Relaxed structures: Fddd TiSi2(111) on Cmc21 Si2N2O(010)

4 cells of TiSi2(111) on 2 of Si2N2O(010), with [10-1] along [001]; the film is strained by −0.5% and −3.9% in the plane and +0.9% along its normal. The learned potential PET-MAD placed the film on the substrate, for up to three pairs of terminations. DFT then relaxed up to 6 Å on each side of the interface, with the rest of the substrate held and the rest of the film rigid, and the same atoms of each slab alone.

The interface (56 N, 28 O, 120 Si and 32 Ti atoms), relaxed in r2SCAN+rVV10:
236
Lattice="4.8488 0 0 0 17.7486 0 0 0 48" pbc="T T F"
N 3.146 2.575 7.204
O 0.42 4.437 7.188
N 3.148 6.303 7.199
N 3.146 11.449 7.204
O 0.42 13.311 7.188
N 3.148 15.178 7.199
Si 4.65 2.983 7.56
Si 4.651 5.891 7.559
Si 4.65 11.858 7.56
Si 4.651 14.765 7.559
O 2.526 0.001 8.096
O 2.526 8.875 8.096
Si 2.441 1.605 8.367
Si 2.442 7.27 8.366
Si 2.441 10.48 8.367
Si 2.442 16.144 8.366
N 0.771 2.058 8.584
N 0.772 6.817 8.582
N 0.771 10.932 8.584
N 0.772 15.691 8.582
N 3.169 1.896 9.951
N 3.17 6.978 9.951
N 3.169 10.77 9.951
N 3.17 15.852 9.951
Si 4.847 1.571 10.079
Si 4.848 7.303 10.077
Si 4.847 10.445 10.079
Si 4.848 16.177 10.077
O 0.305 0 10.321
O 0.305 8.874 10.321
O 2.665 4.436 10.821
O 2.665 13.311 10.821
Si 2.427 2.857 11.165
Si 2.427 6.016 11.165
Si 2.427 11.732 11.165
Si 2.427 14.89 11.165
N 0.75 2.496 11.321
N 0.751 6.38 11.321
N 0.75 11.37 11.321
N 0.751 15.254 11.321
N 3.174 2.507 12.682
N 3.174 6.367 12.682
N 3.174 11.381 12.682
N 3.174 15.242 12.682
Si 4.848 2.869 12.83
Si 4.848 6.005 12.83
Si 4.848 11.743 12.83
Si 4.848 14.879 12.83
O 0.255 4.437 13.17
O 0.255 13.311 13.17
O 2.679 0 13.574
O 2.679 8.874 13.574
Si 2.423 1.568 13.914
Si 2.423 7.306 13.914
Si 2.423 10.442 13.914
Si 2.423 16.181 13.914
N 0.749 1.93 14.062
N 0.749 6.944 14.062
N 0.749 10.805 14.062
N 0.749 15.818 14.062
N 3.174 1.93 15.427
N 3.174 6.944 15.427
N 3.174 10.805 15.427
N 3.174 15.818 15.427
Si 4.848 1.568 15.574
Si 4.848 7.306 15.574
Si 4.848 10.442 15.574
Si 4.848 16.181 15.574
O 0.255 0 15.915
O 0.255 8.874 15.915
O 2.679 4.437 16.319
O 2.679 13.311 16.319
Si 2.423 2.869 16.659
Si 2.423 6.005 16.659
Si 2.423 11.743 16.659
Si 2.423 14.879 16.659
N 0.749 2.507 16.806
N 0.749 6.367 16.806
N 0.749 11.381 16.806
N 0.749 15.242 16.806
N 3.174 2.507 18.171
N 3.174 6.367 18.171
N 3.174 11.381 18.171
N 3.174 15.242 18.171
Si 4.848 2.869 18.319
Si 4.848 6.005 18.319
Si 4.848 11.743 18.319
Si 4.848 14.879 18.319
O 0.255 4.437 18.659
O 0.255 13.311 18.659
O 2.679 0 19.063
O 2.679 8.874 19.063
Si 2.423 1.568 19.404
Si 2.423 7.306 19.404
Si 2.423 10.442 19.404
Si 2.423 16.181 19.404
N 0.749 1.93 19.551
N 0.749 6.944 19.551
N 0.749 10.805 19.551
N 0.749 15.818 19.551
N 3.178 1.935 20.921
N 3.158 6.935 20.927
N 3.175 10.804 20.913
N 3.177 15.825 20.924
Si 0.002 1.565 21.059
Si 4.834 7.303 21.06
Si 4.845 10.43 21.051
Si 0.001 16.19 21.056
O 0.262 0.004 21.398
O 0.245 8.868 21.4
O 2.679 13.319 21.799
O 2.681 4.433 21.855
Si 2.424 11.754 22.135
Si 2.437 2.856 22.175
Si 2.398 6.004 22.173
Si 2.433 14.889 22.168
N 0.763 2.495 22.287
N 0.722 6.367 22.298
N 0.755 11.374 22.268
N 0.76 15.257 22.276
N 3.196 2.468 23.698
N 3.123 6.367 23.704
N 3.174 11.379 23.657
N 3.186 15.191 23.701
Si 0.012 2.859 23.787
Si 4.806 5.997 23.798
Si 0.005 11.772 23.753
Si 0.009 14.89 23.77
O 0.228 4.429 24.107
O 0.284 13.324 24.08
O 2.569 17.669 24.253
O 2.371 8.85 24.361
Si 2.43 1.423 24.866
Si 2.409 10.391 24.887
N 0.806 1.989 25.034
Si 2.341 7.322 24.959
N 0.779 15.76 25.015
Si 2.468 16.182 24.959
N 0.657 6.858 25.117
N 0.752 10.949 25.075
Si 4.375 10.757 26.337
Si 4.32 6.789 26.468
Si 0.163 2.19 26.647
Si 0.693 15.359 26.7
Si 3.083 0.779 27.137
Si 4.147 13.641 27.497
Si 1.907 4.96 27.603
Si 0.705 9.178 27.621
Ti 4.314 4.387 27.783
Ti 3.107 8.782 27.773
Ti 1.722 13.176 27.847
Ti 0.635 17.713 27.817
Ti 2.99 15.922 28.033
Ti 1.813 2.562 28.722
Ti 0.63 6.94 28.792
Ti 4.327 11.444 28.754
Si 1.922 10.84 29.024
Si 4.237 1.941 29.118
Si 3.061 6.461 29.089
Si 0.604 15.308 29.139
Si 1.89 0.155 29.942
Si 3.097 13.544 29.947
Si 0.678 4.585 30.008
Si 4.341 9.048 29.991
Si 4.288 17.353 30.171
Si 3.105 4.092 30.278
Si 1.914 8.55 30.271
Si 0.679 12.986 30.295
Si 0.719 2.309 31.198
Si 4.358 6.736 31.224
Si 3.165 11.204 31.189
Si 1.939 15.627 31.257
Ti 3.151 1.677 31.542
Ti 1.935 6.136 31.551
Ti 0.744 10.578 31.551
Ti 4.382 15.01 31.562
Ti 4.387 4.367 32.459
Ti 3.175 8.804 32.459
Ti 1.963 13.241 32.459
Ti 0.75 17.678 32.459
Si 1.958 3.749 32.806
Si 0.746 8.186 32.806
Si 4.383 12.623 32.806
Si 3.171 17.061 32.806
Si 4.414 1.979 33.735
Si 3.201 6.417 33.735
Si 1.989 10.854 33.735
Si 0.777 15.291 33.735
Si 2.006 1.468 34.022
Si 0.794 5.905 34.022
Si 4.431 10.342 34.022
Si 3.219 14.779 34.022
Si 3.249 4.13 34.944
Si 2.037 8.567 34.944
Si 0.825 13.004 34.944
Si 4.461 17.442 34.944
Ti 0.825 3.519 35.298
Ti 4.462 7.956 35.298
Ti 3.25 12.393 35.298
Ti 2.037 16.83 35.298
Ti 3.273 1.748 36.183
Ti 2.061 6.185 36.183
Ti 0.849 10.622 36.183
Ti 4.486 15.059 36.183
Si 0.829 1.109 36.522
Si 4.466 5.546 36.522
Si 3.254 9.983 36.522
Si 2.042 14.42 36.522
Si 2.123 3.804 37.482
Si 0.911 8.241 37.482
Si 4.548 12.678 37.482
Si 3.336 17.115 37.482
Si 4.549 3.273 37.765
Si 3.337 7.71 37.765
Si 2.125 12.147 37.765
Si 0.912 16.584 37.765
Si 2.162 1.496 38.522
Si 0.95 5.933 38.522
Si 4.586 10.37 38.522
Si 3.374 14.808 38.522
Ti 4.6 0.892 39.11
Ti 3.388 5.329 39.11
Ti 2.175 9.766 39.11
Ti 0.963 14.203 39.11
Ti 1.006 3.537 39.899
Ti 4.642 7.974 39.899
Ti 3.43 12.411 39.899
Ti 2.218 16.849 39.899
Si 3.468 3.043 40.275
Si 2.256 7.48 40.275
Si 1.044 11.917 40.275
Si 4.681 16.354 40.275
Si 1.915 1.354 40.884
Si 0.702 5.791 40.884
Si 4.339 10.228 40.884
Si 3.127 14.665 40.884

The strained slab of Fddd TiSi2(111) alone (64 Si and 32 Ti atoms), relaxed in r2SCAN+rVV10:
96
Lattice="4.8488 0 0 0 17.7486 0 0 0 28" pbc="T T F"
Si 4.53 2.087 6.934
Si 3.318 6.524 6.934
Si 2.106 10.962 6.933
Si 0.894 15.399 6.933
Si 2.954 0.421 7.606
Si 1.742 4.858 7.606
Si 0.53 9.296 7.606
Si 4.167 13.733 7.606
Ti 4.202 4.329 7.953
Ti 2.99 8.766 7.953
Ti 1.778 13.203 7.953
Ti 0.565 17.64 7.953
Ti 1.827 2.546 8.734
Ti 0.614 6.983 8.734
Ti 4.251 11.421 8.734
Ti 3.039 15.858 8.734
Si 4.252 1.972 9.302
Si 3.04 6.409 9.302
Si 1.828 10.846 9.302
Si 0.615 15.284 9.302
Si 1.878 0.171 10.098
Si 0.666 4.608 10.098
Si 4.302 9.045 10.098
Si 3.09 13.482 10.098
Si 3.077 4.076 10.396
Si 1.865 8.513 10.396
Si 0.653 12.951 10.396
Si 4.29 17.388 10.396
Si 0.733 2.306 11.344
Si 4.37 6.743 11.345
Si 3.158 11.18 11.344
Si 1.946 15.617 11.344
Ti 3.148 1.676 11.677
Ti 1.936 6.113 11.677
Ti 0.724 10.55 11.677
Ti 4.36 14.987 11.677
Ti 4.379 4.356 12.584
Ti 3.167 8.793 12.584
Ti 1.955 13.23 12.584
Ti 0.742 17.667 12.584
Si 1.95 3.738 12.931
Si 0.738 8.175 12.931
Si 4.375 12.612 12.931
Si 3.163 17.049 12.931
Si 4.406 1.968 13.86
Si 3.193 6.405 13.86
Si 1.981 10.842 13.86
Si 0.769 15.28 13.86
Si 1.998 1.456 14.147
Si 0.786 5.894 14.147
Si 4.423 10.331 14.147
Si 3.211 14.768 14.147
Si 3.241 4.119 15.07
Si 2.029 8.556 15.07
Si 0.817 12.993 15.07
Si 4.453 17.43 15.07
Ti 0.817 3.507 15.423
Ti 4.454 7.944 15.423
Ti 3.242 12.382 15.423
Ti 2.029 16.819 15.423
Ti 3.265 1.736 16.308
Ti 2.053 6.174 16.308
Ti 0.841 10.611 16.308
Ti 4.478 15.048 16.308
Si 0.821 1.097 16.647
Si 4.458 5.535 16.647
Si 3.246 9.972 16.647
Si 2.034 14.409 16.647
Si 2.115 3.793 17.607
Si 0.903 8.23 17.607
Si 4.54 12.667 17.607
Si 3.328 17.104 17.607
Si 4.541 3.261 17.89
Si 3.329 7.699 17.89
Si 2.117 12.136 17.89
Si 0.904 16.573 17.89
Si 2.154 1.485 18.648
Si 0.942 5.922 18.648
Si 4.578 10.359 18.648
Si 3.366 14.796 18.648
Ti 4.592 0.88 19.235
Ti 3.38 5.318 19.235
Ti 2.167 9.755 19.235
Ti 0.955 14.192 19.235
Ti 0.998 3.526 20.025
Ti 4.634 7.963 20.025
Ti 3.422 12.4 20.025
Ti 2.21 16.837 20.025
Si 3.46 3.031 20.4
Si 2.248 7.469 20.4
Si 1.036 11.906 20.4
Si 4.673 16.343 20.4
Si 1.907 1.343 21.009
Si 0.694 5.78 21.009
Si 4.331 10.217 21.009
Si 3.119 14.654 21.009

The interface (56 N, 28 O, 120 Si and 32 Ti atoms), relaxed in r2SCAN+rVV10:
236
Lattice="4.8488 0 0 0 17.7486 0 0 0 48" pbc="T T F"
O 2.941 0.002 7.019
O 2.941 8.876 7.019
N 0.738 1.727 7.562
N 0.739 7.149 7.562
N 0.738 10.601 7.562
N 0.739 16.024 7.562
Si 2.283 1.341 7.692
Si 2.285 7.535 7.689
Si 2.283 10.215 7.692
Si 2.285 16.409 7.689
N 3.2 1.956 8.936
N 3.2 6.92 8.934
N 3.2 10.83 8.936
N 3.2 15.794 8.934
Si 0.031 1.547 9.07
Si 0.031 7.331 9.07
Si 0.031 10.421 9.07
Si 0.031 16.205 9.07
O 0.117 0.002 9.63
O 0.117 8.876 9.63
O 2.716 4.438 9.823
O 2.716 13.313 9.823
Si 2.417 2.892 10.176
Si 2.416 5.984 10.176
Si 2.417 11.767 10.176
Si 2.416 14.858 10.176
N 0.75 2.534 10.303
N 0.75 6.344 10.304
N 0.75 11.408 10.303
N 0.75 15.218 10.304
N 3.174 2.513 11.674
N 3.175 6.363 11.673
N 3.174 11.387 11.674
N 3.175 15.237 11.673
Si 0 2.872 11.818
Si 0 6.002 11.818
Si 0 11.747 11.818
Si 0 14.876 11.818
O 0.246 4.437 12.175
O 0.246 13.312 12.175
O 2.679 0 12.559
O 2.679 8.874 12.559
Si 2.423 1.568 12.899
Si 2.423 7.306 12.899
Si 2.423 10.442 12.899
Si 2.423 16.181 12.899
N 0.749 1.93 13.047
N 0.749 6.944 13.047
N 0.749 10.805 13.047
N 0.749 15.818 13.047
N 3.174 1.93 14.412
N 3.174 6.944 14.412
N 3.174 10.805 14.412
N 3.174 15.818 14.412
Si 4.848 1.568 14.559
Si 4.848 7.306 14.559
Si 4.848 10.442 14.559
Si 4.848 16.181 14.559
O 0.255 0 14.9
O 0.255 8.874 14.9
O 2.679 4.437 15.303
O 2.679 13.311 15.303
Si 2.423 2.869 15.644
Si 2.423 6.005 15.644
Si 2.423 11.743 15.644
Si 2.423 14.879 15.644
N 0.749 2.507 15.791
N 0.749 6.367 15.791
N 0.749 11.381 15.791
N 0.749 15.242 15.791
N 3.174 2.507 17.156
N 3.174 6.367 17.156
N 3.174 11.381 17.156
N 3.174 15.242 17.156
Si 4.848 2.869 17.304
Si 4.848 6.005 17.304
Si 4.848 11.743 17.304
Si 4.848 14.879 17.304
O 0.255 4.437 17.644
O 0.255 13.311 17.644
O 2.679 0 18.048
O 2.679 8.874 18.048
Si 2.423 1.568 18.389
Si 2.423 7.306 18.389
Si 2.423 10.442 18.389
Si 2.423 16.181 18.389
N 0.749 1.93 18.536
N 0.749 6.944 18.536
N 0.749 10.805 18.536
N 0.749 15.818 18.536
N 3.174 1.93 19.901
N 3.174 6.944 19.901
N 3.174 10.805 19.901
N 3.174 15.818 19.901
Si 4.848 1.568 20.049
Si 4.848 7.306 20.049
Si 4.848 10.442 20.049
Si 4.848 16.181 20.049
O 0.243 0.001 20.378
O 0.251 8.873 20.38
O 2.671 4.445 20.765
O 2.671 13.298 20.79
Si 2.434 2.877 21.12
Si 2.397 6.001 21.12
Si 2.423 11.736 21.149
Si 2.43 14.871 21.131
N 0.767 2.503 21.271
N 0.725 6.371 21.283
N 0.753 11.351 21.306
N 0.763 15.259 21.285
N 3.204 2.522 22.622
N 3.189 15.22 22.643
N 3.113 6.353 22.658
N 3.174 11.392 22.69
Si 0.02 2.869 22.779
Si 4.782 5.979 22.767
Si 4.844 11.768 22.805
Si 0.011 14.89 22.799
O 2.301 17.744 23.017
O 0.221 4.437 23.08
O 2.285 8.897 23.127
O 0.258 13.322 23.075
Si 2.418 1.466 23.712
Si 2.389 16.275 23.733
Si 2.281 7.39 23.75
Si 2.365 10.379 23.82
N 0.823 2.055 24.042
N 0.661 6.846 24.037
N 0.754 10.949 24.108
N 0.786 15.72 24.073
N 3.292 1.305 25.178
N 3.231 16.419 25.223
N 3.039 7.487 25.309
N 3.172 10.164 25.366
Si 4.746 7.292 25.508
Si 0.107 1.605 25.554
O 0.756 8.853 25.599
Si 0.022 10.452 25.585
Si 0.066 16.096 25.622
O 0.933 0.019 25.729
Si 2.663 0.009 26.251
Si 2.385 8.792 26.351
Si 4.166 13.033 26.943
Si 1.961 3.924 26.991
Si 0.079 6.688 27.685
Si 0.979 11.174 27.654
Si 3.547 2.298 27.775
Ti 3.369 10.73 27.843
Si 2.295 15.638 27.861
Ti 1.048 1.77 27.984
Ti 2.461 6.157 27.984
Ti 4.748 15.105 28.007
Ti 4.737 4.4 28.825
Ti 1.213 8.827 28.813
Ti 2.246 13.266 28.781
Ti 3.376 17.728 28.795
Si 3.633 8.277 29.049
Si 0.948 17.187 29.216
Si 4.654 12.699 29.28
Si 2.291 3.874 29.369
Si 2.273 10.89 30.119
Si 4.67 2.02 30.17
Si 1.127 6.465 30.154
Si 3.448 15.345 30.177
Si 2.256 1.515 30.445
Si 3.518 5.961 30.442
Si 4.695 10.353 30.398
Si 1.035 14.834 30.412
Si 2.229 8.615 31.324
Si 0.971 4.17 31.392
Si 3.386 13.045 31.365
Si 4.598 17.471 31.372
Ti 3.408 3.556 31.709
Ti 4.648 7.987 31.686
Ti 0.971 12.422 31.664
Ti 2.166 16.87 31.692
Ti 0.963 1.783 32.6
Ti 2.175 6.22 32.6
Ti 3.387 10.657 32.6
Ti 4.6 15.094 32.6
Si 3.392 1.165 32.947
Si 4.604 5.602 32.947
Si 0.967 10.039 32.947
Si 2.179 14.476 32.947
Si 2.149 3.833 33.877
Si 3.361 8.27 33.877
Si 4.573 12.707 33.877
Si 0.936 17.144 33.877
Si 4.556 3.321 34.163
Si 0.919 7.758 34.163
Si 2.131 12.195 34.163
Si 3.344 16.632 34.163
Si 2.101 1.546 35.086
Si 3.313 5.983 35.086
Si 4.525 10.42 35.086
Si 0.889 14.857 35.086
Ti 4.525 0.935 35.439
Ti 0.888 5.372 35.439
Ti 2.1 9.809 35.439
Ti 3.313 14.246 35.439
Ti 3.289 3.601 36.324
Ti 4.501 8.038 36.324
Ti 0.864 12.475 36.324
Ti 2.077 16.912 36.324
Si 0.884 2.962 36.663
Si 2.096 7.399 36.663
Si 3.308 11.836 36.663
Si 4.521 16.273 36.663
Si 3.227 1.22 37.623
Si 4.439 5.657 37.623
Si 0.802 10.094 37.623
Si 2.014 14.531 37.623
Si 0.801 0.689 37.906
Si 2.013 5.126 37.906
Si 3.225 9.563 37.906
Si 4.438 14 37.906
Si 4.4 3.349 38.664
Si 0.764 7.787 38.664
Si 1.976 12.224 38.664
Si 3.188 16.661 38.664
Ti 1.962 2.745 39.252
Ti 3.175 7.182 39.252
Ti 4.387 11.619 39.252
Ti 0.75 16.056 39.252
Ti 4.344 0.953 40.041
Ti 0.708 5.39 40.041
Ti 1.92 9.827 40.041
Ti 3.132 14.265 40.041
Si 1.882 0.459 40.416
Si 3.094 4.896 40.416
Si 4.306 9.333 40.416
Si 0.669 13.77 40.416
Si 4.648 3.207 41.026
Si 1.011 7.644 41.026
Si 2.223 12.081 41.026
Si 3.436 16.518 41.026
